Relaxed structures from a DFT study of F in place of O at the 180° domain wall on (010) in polar orthorhombic (Pca21) HfO2

They can include metastable forms and reference structures, such as a clean host or a free molecule. Learned potentials proposed many of the starting structures, and made any amorphous part.

The defect with the wall at one place (FHf72O143, charge +1), relaxed in r2SCAN+rVV10:
216
Lattice="5.0433 5.2312 0 -5.0433 5.2312 0 -0.0006 0.0002 45.3435" pbc="T T T"
O -3.759 6.295 -0.003
O 1.284 6.295 -0.003
Hf 0.09 2.522 1.22
Hf -2.428 5.317 1.221
Hf 2.615 5.317 1.221
Hf 0.09 7.754 1.22
O 1.813 1.886 2.231
O -0.709 5.959 2.233
O 4.334 5.959 2.233
O 1.814 7.117 2.231
O -0.794 3.38 2.818
O -3.317 4.466 2.819
O 1.727 4.466 2.819
O -0.794 8.611 2.818
Hf -2.518 2.767 3.882
Hf 2.526 2.767 3.882
Hf 0.004 5.079 3.883
Hf 0.004 10.31 3.884
O -1.242 1.415 4.866
O -3.764 6.433 4.866
O 1.28 6.433 4.866
O -1.242 6.646 4.866
O 1.279 3.826 5.239
O -1.243 4.022 5.239
O 3.8 4.022 5.239
O 1.279 9.057 5.239
Hf 0.016 2.454 6.226
Hf -2.505 5.395 6.225
Hf 2.538 5.395 6.226
Hf 0.016 7.686 6.226
O 1.829 1.919 7.216
O -0.693 5.931 7.216
O 4.35 5.931 7.216
O 1.829 7.151 7.216
O -0.691 3.314 7.919
O -3.213 4.537 7.918
O 1.831 4.537 7.919
O -0.691 8.546 7.919
Hf -2.506 2.782 8.901
Hf 2.537 2.782 8.901
Hf 0.016 5.071 8.902
Hf 0.016 10.302 8.902
O -1.248 1.409 9.896
O -3.77 6.445 9.896
O 1.274 6.445 9.896
O -1.248 6.64 9.896
O 1.281 3.82 10.269
O -1.241 4.035 10.269
O 3.803 4.035 10.269
O 1.281 9.051 10.269
Hf 0.001 2.469 11.245
Hf -2.52 5.387 11.243
Hf 2.523 5.387 11.243
Hf 0.001 7.701 11.245
O 1.719 1.852 12.318
O -0.803 6.005 12.318
O 4.24 6.004 12.317
O 1.719 7.083 12.318
O -0.71 3.349 12.902
O -3.232 4.508 12.901
O 1.811 4.508 12.901
O -0.709 8.58 12.903
Hf -2.434 2.715 13.906
Hf 2.61 2.715 13.906
Hf -4.951 5.148 13.905
Hf 0.092 5.149 13.905
O 1.285 3.696 15.14
O -1.238 4.175 15.136
O 3.806 4.175 15.136
O -3.798 6.394 15.149
O 1.246 6.394 15.15
O 1.285 8.927 15.14
O -1.277 1.477 15.157
O -1.277 6.708 15.157
Hf -0.069 2.721 16.332
Hf -2.588 5.155 16.332
Hf 2.456 5.155 16.332
Hf -0.069 7.953 16.333
O -1.795 3.356 17.374
O -4.319 4.527 17.372
O 0.725 4.527 17.373
O -1.796 8.587 17.374
O 0.768 1.887 17.981
O -1.756 5.994 17.982
O 3.288 5.996 17.981
O 0.767 7.119 17.982
Hf -0.01 0.172 18.998
Hf -0.01 5.4 19
Hf -2.533 7.713 18.999
Hf 2.512 7.714 19
O 1.246 3.839 20.011
O -1.276 4.043 20.013
O 3.768 4.044 20.011
O 1.246 9.076 20.011
O -1.298 1.425 20.39
O -3.822 6.462 20.394
O 1.223 6.465 20.39
O -1.3 6.656 20.392
Hf -0.027 2.797 21.346
Hf -2.548 5.088 21.343
Hf 2.494 5.089 21.34
Hf -0.03 8.036 21.333
O 0.664 4.562 22.345
O -1.851 3.332 22.357
O 3.196 3.335 22.361
O -4.371 4.555 22.364
O 0.658 1.95 23.087
O -1.871 5.941 23.076
O 3.178 5.937 23.067
O 0.652 7.185 23.068
Hf -0.038 0.19 24.031
Hf -0.031 5.439 24.009
Hf -2.549 7.7 24.027
Hf 2.466 7.695 24.012
O 1.229 3.883 24.988
O -1.287 4.031 25.011
O 3.751 4.033 25.043
O 1.233 9.098 25.038
O -1.32 1.425 25.404
O 1.212 6.468 25.428
O -1.306 6.648 25.427
O 1.204 1.27 25.467
Hf -0.074 2.86 26.257
Hf -2.557 5.089 26.383
Hf 2.491 5.084 26.38
Hf -0.033 8.028 26.38
O -1.835 3.329 27.377
O 3.188 3.321 27.405
O 0.674 4.501 27.377
O -4.37 4.581 27.398
F 0.645 1.952 28.062
O -1.879 5.948 28.095
O 3.238 5.938 28.072
O 0.666 7.149 28.08
Hf -0.055 0.076 29.127
Hf -0.026 5.381 29.069
Hf -2.461 7.693 29.136
Hf 2.497 7.667 29.068
O 1.23 3.793 30.019
O -1.296 4.007 30.034
O 3.755 3.988 30.062
O 1.222 9.025 30.052
O -3.794 6.427 30.345
O -1.271 1.378 30.426
O 1.248 6.417 30.424
O -1.26 6.617 30.455
Hf -0.029 2.768 31.423
Hf -2.545 5.049 31.428
Hf 2.484 5.054 31.456
Hf 0.002 7.982 31.465
O -1.851 3.288 32.382
O -4.37 4.535 32.38
O 0.671 4.527 32.384
O -1.842 8.517 32.388
O 0.707 1.894 33.078
O -1.82 5.909 33.098
O 3.218 5.915 33.105
O 0.711 7.126 33.114
Hf 0.001 0.151 34.119
Hf -0.001 5.377 34.126
Hf -2.522 7.659 34.114
Hf 2.529 7.666 34.126
O 1.247 3.819 35.049
O 1.248 9.053 35.05
O -1.274 3.993 35.055
O 3.77 3.994 35.051
O -1.249 1.374 35.456
O -3.775 6.442 35.45
O 1.271 6.441 35.46
O -1.252 6.604 35.454
Hf -0.002 8 36.45
Hf 0 2.77 36.453
Hf -2.526 5.047 36.453
Hf 2.522 5.045 36.451
O -1.83 3.288 37.406
O -4.353 4.529 37.405
O 0.692 4.529 37.406
O -1.831 8.518 37.406
O 0.703 1.904 38.121
O -1.821 5.912 38.122
O 3.223 5.913 38.121
O 0.699 7.138 38.123
Hf 0 0.149 39.13
Hf 0 5.381 39.13
Hf -2.521 7.67 39.131
Hf 2.521 7.67 39.13
O 1.251 3.814 40.088
O -1.271 4.007 40.088
O 3.772 4.006 40.089
O 1.251 9.045 40.088
O -1.254 1.396 40.466
O -3.776 6.425 40.467
O 1.267 6.425 40.467
O -1.254 6.627 40.467
Hf 0.011 2.756 41.47
Hf -2.51 5.067 41.471
Hf 2.533 5.067 41.472
Hf 0.011 7.987 41.47
O -1.731 3.353 42.5
O -4.253 4.47 42.5
O 0.791 4.47 42.5
O -1.73 8.585 42.5
O 0.736 1.881 43.104
O -1.786 5.943 43.105
O 3.257 5.943 43.105
O 0.736 7.112 43.104
Hf -0.058 0.081 44.138
Hf -0.058 5.312 44.138
Hf -2.582 7.748 44.137
Hf 2.461 7.748 44.137
O -1.237 1.54 45.337
O 1.262 3.762 45.327
O -1.259 4.073 45.334
O 3.784 4.072 45.334
O -1.237 6.771 45.338
O 1.262 8.993 45.327

The defect with the wall at one place (FHf72O143, charge +1), relaxed in r2SCAN+rVV10:
216
Lattice="5.0433 5.2312 0 -5.0433 5.2312 0 -0.0006 0.0002 45.3435" pbc="T T T"
O -1.356 1.534 0.003
O 1.22 3.751 0.025
O -1.302 4.069 0.019
O 3.741 4.069 0.018
O -3.876 6.285 0.001
O 1.167 6.285 0
O -1.356 6.766 0.005
O 1.22 8.982 0.025
Hf -0.002 2.51 1.193
Hf -2.525 5.305 1.193
Hf 2.518 5.305 1.193
Hf 0 7.741 1.194
O 1.721 1.87 2.241
O -0.798 5.938 2.24
O 4.246 5.938 2.239
O 1.725 7.104 2.238
O -0.837 3.342 2.845
O -3.357 4.466 2.846
O 1.684 4.466 2.845
O -0.837 8.575 2.844
Hf -2.581 2.747 3.862
Hf 2.461 2.748 3.859
Hf -0.061 5.06 3.861
Hf -0.057 10.295 3.858
O -1.319 1.39 4.881
O -3.839 6.417 4.885
O 1.202 6.417 4.874
O -1.322 6.623 4.879
O 1.231 3.802 5.258
O -1.293 4.003 5.255
O 3.752 4.003 5.251
O 1.229 9.036 5.257
Hf -0.045 2.431 6.212
Hf -2.568 5.373 6.207
Hf 2.478 5.368 6.199
Hf -0.052 7.669 6.199
O -0.751 5.915 7.224
O 4.286 5.91 7.232
O 1.755 7.117 7.216
O 1.76 1.885 7.254
O -0.737 3.288 7.93
O -3.252 4.525 7.938
O 1.793 4.518 7.935
O -0.729 8.521 7.936
Hf -2.572 2.745 8.859
Hf 2.502 2.762 8.901
Hf -0.011 5.053 8.867
Hf -0.025 10.278 8.895
O -1.309 1.384 9.873
O 1.226 6.411 9.903
O -1.298 6.607 9.9
O -3.818 6.421 9.983
O 1.246 3.788 10.307
O -1.278 3.985 10.262
O 3.772 4.005 10.29
O 1.254 9.02 10.271
Hf -0.106 2.458 11.189
Hf -2.511 5.302 11.198
Hf 2.502 5.377 11.255
Hf -0.02 7.664 11.257
O 4.353 5.946 12.232
O 1.81 7.145 12.245
F 1.832 1.949 12.265
O -0.761 5.934 12.253
O -0.712 3.319 12.921
O 1.803 4.498 12.95
O -3.242 4.577 12.927
O -0.733 8.557 12.949
Hf -2.533 2.794 13.944
Hf -0.014 5.08 13.944
Hf -0.01 10.316 13.942
Hf 2.549 2.856 14.069
O -1.261 1.412 14.898
O -3.771 6.499 14.857
O 1.265 6.467 14.896
O -1.248 6.651 14.92
O 1.247 3.881 15.339
O -1.274 4.028 15.282
O 3.764 4.025 15.316
O 1.244 9.097 15.289
Hf -0.016 2.463 16.297
Hf -2.527 5.419 16.292
Hf 2.509 5.438 16.314
Hf 0.013 7.69 16.311
O 1.828 1.951 17.232
O 4.356 5.933 17.244
O -0.692 5.928 17.251
O 1.834 7.187 17.251
O -0.713 3.327 17.968
O -3.233 4.555 17.965
O 1.818 4.562 17.984
O -0.709 8.555 17.973
Hf -2.54 2.808 18.992
Hf 2.5 2.8 18.978
Hf -0.02 5.08 18.985
Hf -0.021 10.31 18.982
O -1.272 1.408 19.915
O -3.793 6.472 19.912
O 1.249 6.475 19.916
O -1.273 6.639 19.917
O 1.231 3.856 20.324
O -1.291 4.021 20.323
O 3.752 4.019 20.321
O 1.231 9.094 20.323
Hf -0.022 2.46 21.313
Hf -2.546 5.419 21.314
Hf 2.498 5.415 21.312
Hf -0.024 7.693 21.312
O 1.804 1.942 22.271
O -0.717 5.934 22.27
O 4.327 5.932 22.269
O 1.805 7.174 22.27
O -0.726 3.323 22.988
O -3.248 4.552 22.988
O 1.796 4.551 22.988
O -0.727 8.555 22.988
Hf -2.55 2.793 23.991
Hf 2.493 2.793 23.993
Hf -0.029 5.081 23.991
Hf -0.029 10.312 23.991
O -1.283 1.416 24.953
O -3.805 6.456 24.954
O 1.239 6.456 24.953
O -1.283 6.647 24.954
O 1.224 3.834 25.332
O -1.297 4.038 25.332
O 3.746 4.038 25.332
O 1.224 9.065 25.332
Hf -0.045 2.475 26.332
Hf -2.567 5.394 26.333
Hf 2.477 5.395 26.333
Hf -0.045 7.706 26.332
O 1.693 1.875 27.366
O -0.828 5.994 27.367
O 4.215 5.994 27.366
O 1.693 7.106 27.366
O -0.772 3.35 27.968
O -3.293 4.519 27.969
O 1.751 4.519 27.969
O -0.772 8.581 27.968
Hf -2.498 2.715 28.998
Hf 2.545 2.714 28.998
Hf 0.021 5.149 28.999
Hf 0.021 10.38 28.999
O -1.302 1.469 30.194
O 1.2 3.691 30.202
O -1.32 4.167 30.205
O 3.723 4.167 30.205
O -3.824 6.39 30.199
O 1.219 6.39 30.199
O -1.302 6.7 30.194
O 1.2 8.922 30.202
Hf -0.131 2.709 31.424
Hf -2.655 5.143 31.425
Hf 2.388 5.144 31.425
Hf -0.131 7.94 31.424
O -1.855 3.342 32.439
O 3.188 3.342 32.439
O 0.667 4.504 32.44
O 0.667 9.736 32.441
O 0.744 1.853 33.029
O -1.777 5.993 33.03
O 3.266 5.993 33.03
O 0.744 7.085 33.029
Hf -0.052 0.151 34.088
Hf -0.052 5.382 34.088
Hf -2.573 7.695 34.087
Hf 2.47 7.695 34.087
O 1.194 3.816 35.074
O -1.327 4.028 35.075
O 3.716 4.028 35.075
O 1.194 9.047 35.074
O -1.329 1.404 35.448
O -3.851 6.44 35.448
O 1.192 6.44 35.448
O -1.329 6.635 35.448
Hf -0.067 2.776 36.43
Hf -2.589 5.066 36.43
Hf 2.454 5.066 36.43
Hf -0.067 8.007 36.43
O -1.881 3.311 37.425
O 3.162 3.311 37.425
O 0.641 4.53 37.425
O 0.641 9.761 37.425
O 0.634 1.916 38.127
O -1.887 5.923 38.127
O 3.156 5.923 38.127
O 0.634 7.147 38.127
Hf -0.073 0.159 39.106
Hf -0.073 5.39 39.106
Hf -2.595 7.679 39.105
Hf 2.449 7.679 39.105
O 1.191 3.82 40.105
O -1.33 4.016 40.105
O 3.713 4.016 40.105
O 1.191 9.052 40.105
O -1.341 1.411 40.477
O -3.862 6.425 40.477
O 1.181 6.425 40.477
O -1.341 6.642 40.477
Hf -0.06 2.76 41.45
Hf -2.582 5.073 41.448
Hf 2.462 5.073 41.448
Hf -0.06 7.992 41.449
O -1.771 3.383 42.532
O -4.292 4.451 42.531
O 0.751 4.451 42.531
O -1.771 8.614 42.531
O 0.648 1.877 43.108
O -1.873 5.957 43.106
O 3.171 5.957 43.105
O 0.648 7.108 43.108
Hf 2.367 2.516 44.109
Hf -0.159 5.311 44.107
Hf 4.885 5.311 44.108
Hf 2.366 7.747 44.109

The defect with the wall at one place (FHf72O143, charge +1), relaxed in r2SCAN+rVV10:
216
Lattice="5.0433 5.2312 0 -5.0433 5.2312 0 -0.0006 0.0002 45.3435" pbc="T T T"
O -1.254 4.075 -0.001
O 3.789 4.075 -0.001
O -3.779 6.298 -0.003
O 1.265 6.298 -0.003
Hf 0.077 2.527 1.207
Hf -2.44 5.321 1.208
Hf 2.603 5.321 1.208
Hf 0.078 7.758 1.207
O 1.804 1.894 2.229
O -0.719 5.961 2.231
O 4.324 5.961 2.231
O 1.804 7.125 2.229
O -0.789 3.376 2.826
O -3.312 4.479 2.826
O 1.732 4.479 2.826
O -0.789 8.607 2.826
Hf -2.523 2.772 3.871
Hf 2.52 2.772 3.871
Hf -0.001 5.084 3.873
Hf -0.001 10.315 3.873
O -1.253 1.417 4.867
O -3.775 6.441 4.867
O 1.268 6.441 4.867
O -1.253 6.649 4.867
O 1.276 3.831 5.241
O -1.246 4.027 5.241
O 3.798 4.027 5.241
O 1.276 9.063 5.241
Hf 0.008 2.461 6.214
Hf -2.513 5.4 6.214
Hf 2.53 5.4 6.214
Hf 0.008 7.692 6.215
O 1.819 1.923 7.217
O -0.703 5.94 7.218
O 4.341 5.939 7.217
O 1.82 7.154 7.217
O -0.693 3.318 7.92
O -3.215 4.546 7.92
O 1.828 4.546 7.92
O -0.693 8.549 7.92
Hf -2.511 2.789 8.889
Hf 2.533 2.789 8.889
Hf 0.012 5.077 8.89
Hf 0.012 10.308 8.89
O -1.259 1.416 9.898
O -3.781 6.452 9.9
O 1.262 6.452 9.898
O -1.259 6.647 9.9
O 1.28 3.822 10.269
O -1.243 4.046 10.268
O 3.801 4.046 10.269
O 1.28 9.054 10.269
Hf -0.009 2.477 11.234
Hf -2.529 5.393 11.233
Hf 2.514 5.394 11.232
Hf -0.007 7.709 11.235
O 1.689 1.845 12.332
O -0.831 6.027 12.332
O 4.213 6.025 12.328
O 1.694 7.079 12.328
O -0.72 3.363 12.895
O -3.241 4.51 12.896
O 1.802 4.508 12.893
O -0.718 8.596 12.897
Hf -2.435 2.722 13.893
Hf 2.609 2.722 13.889
Hf -4.952 5.159 13.89
Hf 0.09 5.153 13.89
O 1.291 3.695 15.136
O -1.232 4.184 15.136
O 3.812 4.186 15.135
O 1.29 8.933 15.14
O -1.305 1.49 15.166
O -3.829 6.394 15.169
O 1.217 6.399 15.156
O -1.308 6.721 15.169
Hf -0.071 2.726 16.327
Hf -2.592 5.16 16.323
Hf 2.45 5.164 16.317
Hf -0.078 7.964 16.314
O -1.798 3.365 17.376
O 3.246 3.368 17.381
O -4.319 4.529 17.385
O 0.714 4.537 17.359
O 0.75 1.898 18
O -1.777 6 17.986
O 3.273 5.998 17.976
O 0.746 7.129 17.976
Hf -0.025 0.175 19.001
Hf -0.017 5.422 18.977
Hf -2.536 7.721 18.995
Hf 2.478 7.719 18.979
O 1.231 3.864 19.979
O -1.283 4.054 20.005
O 3.754 4.058 20.036
O 1.236 9.08 20.03
O 1.198 1.257 20.433
O -1.324 1.443 20.363
O 1.208 6.458 20.39
O -1.31 6.665 20.39
Hf -0.076 2.853 21.241
Hf -2.558 5.096 21.364
Hf 2.487 5.093 21.362
Hf -0.035 8.024 21.361
O -1.826 3.336 22.365
O 3.198 3.329 22.393
O 0.684 4.498 22.363
O -4.358 4.577 22.388
F 0.66 1.95 23.037
O 3.253 5.947 23.045
O -1.865 5.956 23.069
O 0.68 7.143 23.054
Hf -0.024 5.38 24.048
Hf 2.499 7.67 24.047
Hf -0.053 0.074 24.107
Hf -2.459 7.696 24.116
O 1.231 3.791 25.002
O -1.295 4.009 25.018
O 3.754 3.99 25.046
O 1.223 9.022 25.036
O -3.793 6.425 25.324
O -1.271 1.379 25.408
O 1.248 6.415 25.403
O -1.26 6.619 25.434
Hf -0.029 2.767 26.403
Hf -2.545 5.048 26.41
Hf 2.484 5.054 26.437
Hf 0.002 7.981 26.445
O -1.85 3.288 27.365
O -4.37 4.534 27.363
O 0.672 4.526 27.368
O -1.841 8.517 27.372
O 0.709 1.893 28.059
O -1.818 5.908 28.08
O 3.22 5.914 28.088
O 0.713 7.125 28.096
Hf 0.003 0.151 29.1
Hf 0 5.377 29.107
Hf -2.52 7.658 29.095
Hf 2.53 7.665 29.108
O 1.249 3.819 30.03
O -1.272 3.99 30.036
O 3.773 3.991 30.032
O 1.25 9.053 30.031
O -1.248 1.371 30.439
O -3.774 6.442 30.433
O 1.272 6.442 30.444
O -1.252 6.601 30.438
Hf 0.001 2.77 31.433
Hf -2.525 5.045 31.433
Hf 2.522 5.042 31.431
Hf -0.001 8.001 31.43
O -1.837 3.282 32.382
O -4.359 4.532 32.381
O 0.686 4.532 32.382
O -1.837 8.511 32.382
O 0.701 1.906 33.108
O -1.823 5.906 33.109
O 3.221 5.907 33.108
O 0.697 7.14 33.11
Hf 0.007 0.153 34.112
Hf 0.008 5.385 34.112
Hf -2.513 7.662 34.113
Hf 2.528 7.662 34.112
O 1.26 3.825 35.052
O -1.262 3.991 35.052
O 3.781 3.991 35.052
O 1.26 9.057 35.052
O -1.249 1.373 35.458
O -3.77 6.444 35.459
O 1.273 6.444 35.459
O -1.248 6.604 35.459
Hf 0.005 2.771 36.44
Hf -2.516 5.046 36.441
Hf 2.527 5.046 36.441
Hf 0.006 8.002 36.44
O -1.824 3.29 37.407
O -4.346 4.529 37.407
O 0.697 4.529 37.407
O -1.824 8.521 37.407
O 0.699 1.909 38.124
O -1.823 5.91 38.125
O 3.22 5.91 38.125
O 0.699 7.14 38.125
Hf 0 0.151 39.119
Hf 0 5.382 39.119
Hf -2.522 7.67 39.119
Hf 2.521 7.67 39.12
O 1.256 3.816 40.09
O -1.266 4.007 40.09
O 3.777 4.007 40.09
O 1.256 9.047 40.09
O -1.259 1.398 40.468
O -3.781 6.425 40.468
O 1.263 6.425 40.468
O -1.259 6.629 40.468
Hf 0.011 2.758 41.459
Hf -2.51 5.068 41.461
Hf 2.533 5.068 41.461
Hf 0.011 7.989 41.459
O -1.723 3.361 42.506
O -4.245 4.465 42.506
O 0.798 4.465 42.506
O -1.723 8.592 42.506
O 0.727 1.88 43.103
O -1.796 5.945 43.105
O 3.247 5.945 43.105
O 0.727 7.111 43.103
Hf -0.068 0.083 44.126
Hf -0.068 5.314 44.126
Hf -2.594 7.75 44.124
Hf 2.449 7.75 44.124
O -1.256 1.542 45.336
O 1.265 3.765 45.334
O -1.256 6.773 45.336
O 1.266 8.997 45.334

The defect with the wall at one place (FHf72O143, charge +1), relaxed in r2SCAN+rVV10:
216
Lattice="5.0433 5.2312 0 -5.0433 5.2312 0 -0.0006 0.0002 45.3435" pbc="T T T"
O -1.261 4.081 0.005
O 3.783 4.081 0.005
O -3.788 6.304 -0.001
O 1.256 6.304 -0.001
Hf 0.067 2.537 1.204
Hf -2.446 5.331 1.208
Hf 2.598 5.331 1.208
Hf 0.067 7.768 1.204
O 1.797 1.909 2.226
O -0.728 5.975 2.231
O 4.316 5.975 2.231
O 1.797 7.141 2.226
O -0.796 3.39 2.826
O -3.32 4.494 2.826
O 1.723 4.494 2.826
O -0.796 8.621 2.826
Hf -2.533 2.787 3.869
Hf 2.511 2.787 3.869
Hf -0.01 5.097 3.873
Hf -0.01 10.329 3.873
O -1.263 1.432 4.864
O -3.785 6.458 4.864
O 1.258 6.458 4.864
O -1.263 6.663 4.864
O 1.267 3.849 5.241
O -1.255 4.041 5.242
O 3.788 4.041 5.242
O 1.267 9.081 5.241
Hf 0 2.476 6.212
Hf -2.521 5.419 6.211
Hf 2.522 5.419 6.211
Hf 0 7.707 6.212
O 1.821 1.947 7.208
O -0.702 5.951 7.208
O 4.342 5.951 7.208
O 1.821 7.178 7.208
O -0.699 3.332 7.924
O -3.222 4.569 7.924
O 1.822 4.57 7.924
O -0.699 8.563 7.924
Hf -2.528 2.814 8.889
Hf 2.515 2.814 8.889
Hf -0.006 5.09 8.89
Hf -0.006 10.321 8.89
O -1.274 1.421 9.874
O -3.796 6.488 9.875
O 1.246 6.488 9.875
O -1.274 6.652 9.876
O 1.262 3.869 10.279
O -1.261 4.041 10.278
O 3.783 4.04 10.279
O 1.262 9.101 10.279
Hf -0.011 2.482 11.219
Hf -2.532 5.432 11.218
Hf 2.512 5.432 11.219
Hf -0.01 7.713 11.221
O 1.806 1.95 12.233
O -0.716 5.967 12.233
O 4.33 5.964 12.231
O 1.81 7.184 12.231
O -0.692 3.34 12.942
O -3.216 4.581 12.944
O 1.83 4.58 12.943
O -0.69 8.57 12.946
Hf -2.517 2.823 13.896
Hf 2.526 2.819 13.896
Hf 0.005 5.103 13.898
Hf 0.009 10.337 13.897
O -1.269 1.446 14.911
O -3.789 6.481 14.924
O 1.249 6.487 14.915
O -1.273 6.676 14.92
O 1.278 3.851 15.287
O -1.247 4.082 15.283
O 3.799 4.075 15.285
O 1.279 9.084 15.296
Hf -0.015 2.504 16.243
Hf 2.515 5.425 16.235
Hf -0.02 7.74 16.234
Hf -2.538 5.424 16.253
O 4.209 6.059 17.341
O 1.663 7.098 17.346
O 1.669 1.878 17.369
O -0.856 6.086 17.365
O -0.743 3.42 17.885
O 1.812 4.543 17.904
O -3.248 4.563 17.935
O -0.705 8.649 17.916
Hf -2.453 2.764 18.867
Hf -4.978 5.197 18.935
Hf 0.106 5.181 18.889
Hf -2.392 7.981 18.886
O -1.308 1.511 20.08
O 1.285 3.683 20.12
O -1.207 4.185 20.154
O 3.805 4.201 20.19
O 1.206 6.374 20.209
O -1.319 6.729 20.178
O 1.285 8.925 20.163
O -3.87 6.378 20.3
Hf -0.119 2.726 21.246
Hf -2.577 5.129 21.364
Hf 2.417 5.131 21.384
Hf -0.068 7.938 21.357
O -1.782 3.323 22.388
O 0.73 4.435 22.405
O -4.286 4.521 22.436
O -1.789 8.562 22.438
O 3.386 5.994 22.945
F 0.771 1.886 22.98
O -1.767 5.986 23.005
O 0.799 7.044 22.965
Hf -0.009 5.337 24.038
Hf 2.521 7.661 24.031
Hf 5.008 5.264 24.094
Hf -2.445 7.69 24.114
O 1.233 3.747 25.021
O -1.293 4.004 25.024
O 1.227 8.969 25.047
O 3.754 3.987 25.057
O -3.781 6.38 25.305
O -1.266 1.365 25.385
O 1.257 6.375 25.378
O -1.25 6.608 25.42
Hf -0.03 2.738 26.405
Hf -2.542 5.029 26.411
Hf 2.485 5.037 26.441
Hf 0.006 7.953 26.447
O -1.837 3.269 27.37
O 0.681 4.5 27.374
O -1.828 8.501 27.378
O 0.686 9.739 27.368
O 0.726 1.866 28.051
O -1.802 5.894 28.074
O 3.238 5.901 28.082
O 0.734 7.096 28.087
Hf 0.01 0.13 29.098
Hf 0.006 5.357 29.107
Hf -2.514 7.641 29.094
Hf 2.538 7.647 29.108
O 1.254 3.799 30.032
O -1.267 3.975 30.038
O 3.777 3.976 30.034
O 1.255 9.033 30.032
O -1.243 1.355 30.439
O -3.77 6.423 30.432
O 1.276 6.424 30.443
O -1.247 6.585 30.436
Hf 0.005 2.754 31.433
Hf -2.521 5.029 31.434
Hf 2.527 5.026 31.432
Hf 0.002 7.985 31.43
O -1.833 3.268 32.383
O -4.356 4.518 32.382
O 0.689 4.517 32.383
O -1.833 8.497 32.383
O 0.705 1.893 33.108
O -1.82 5.894 33.109
O 3.223 5.894 33.108
O 0.7 7.127 33.11
Hf 0.009 0.141 34.112
Hf 0.01 5.373 34.111
Hf -2.512 7.65 34.113
Hf 2.529 7.65 34.112
O 1.261 3.814 35.052
O -1.262 3.981 35.052
O 3.781 3.981 35.053
O 1.26 9.046 35.053
O -1.248 1.363 35.458
O -3.771 6.433 35.459
O 1.273 6.433 35.46
O -1.248 6.594 35.459
Hf 0.005 2.763 36.439
Hf -2.516 5.037 36.441
Hf 2.527 5.037 36.441
Hf 0.005 7.994 36.44
O -1.824 3.282 37.407
O -4.347 4.521 37.407
O 0.697 4.521 37.407
O -1.824 8.514 37.407
O 0.697 1.902 38.124
O -1.825 5.904 38.125
O 3.218 5.904 38.125
O 0.698 7.133 38.124
Hf -0.003 0.145 39.118
Hf -0.003 5.377 39.118
Hf -2.525 7.664 39.119
Hf 2.518 7.664 39.119
O 1.252 3.811 40.09
O -1.27 4.003 40.091
O 3.773 4.003 40.091
O 1.252 9.043 40.09
O -1.262 1.394 40.468
O -3.785 6.42 40.468
O 1.259 6.42 40.468
O -1.262 6.625 40.468
Hf 0.007 2.755 41.457
Hf -2.514 5.065 41.461
Hf 2.529 5.065 41.461
Hf 0.007 7.986 41.457
O -1.726 3.359 42.507
O -4.25 4.461 42.507
O 0.794 4.461 42.507
O -1.726 8.59 42.507
O 0.722 1.876 43.101
O -1.803 5.943 43.105
O 3.241 5.943 43.105
O 0.722 7.108 43.101
Hf -0.073 0.084 44.125
Hf -0.073 5.315 44.125
Hf -2.603 7.752 44.122
Hf 2.44 7.752 44.122
O -1.263 1.548 45.333
O 1.258 3.771 45.328
O -1.263 6.779 45.333
O 1.258 9.002 45.328
